Relaxed crystal structures

Y2CrVO6 (P21/c), relaxed in PBE:
{"group": "P2_1/n", "cell": {"a": 5.255, "b": 5.645, "c": 7.571, "beta": 89.53}, "sites": [["Y", "4e", 0.9801, 0.0704, 0.2494], ["Cr", "2b", 0.5, 0, 0], ["V", "2c", 0, 0.5, 0], ["O", "4e", 0.1095, 0.4593, 0.2488], ["O", "4e", 0.6919, 0.3044, 0.0549], ["O", "4e", 0.6951, 0.3075, 0.4444]]}

FeV(BO3)2 (R-3), relaxed in PBE:
{"group": "R-3", "cell": {"a": 4.652, "c": 14.655}, "sites": [["Fe", "3a", 0, 0, 0], ["V", "3b", 0, 0, 0.5], ["B", "6c", 0, 0, 0.2472], ["O", "18f", 0.2923, -0.0112, 0.2476]]}

MnVO4 (P-1), relaxed in PBE:
{"group": "P-1", "cell": {"a": 4.55, "b": 5.588, "c": 4.864, "alpha": 91.21, "beta": 92.53, "gamma": 84.08}, "sites": [["Mn", "2i", 0.4984, 0.6507, 0.2384], ["V", "2i", 0.0548, 0.159, 0.2522], ["O", "2i", 0.2591, 0.3645, 0.4266], ["O", "2i", 0.2231, 0.8805, 0.4135], ["O", "2i", 0.7301, 0.3759, 0.0931], ["O", "2i", 0.7745, 0.8815, 0.0524]]}

MnV(BO3)2 (R-3), relaxed in PBE:
{"group": "R-3", "cell": {"a": 4.671, "c": 14.784}, "sites": [["Mn", "3a", 0, 0, 0], ["V", "3b", 0, 0, 0.5], ["B", "6c", 0, 0, 0.2459], ["O", "18f", 0.2876, -0.0172, 0.2463]]}
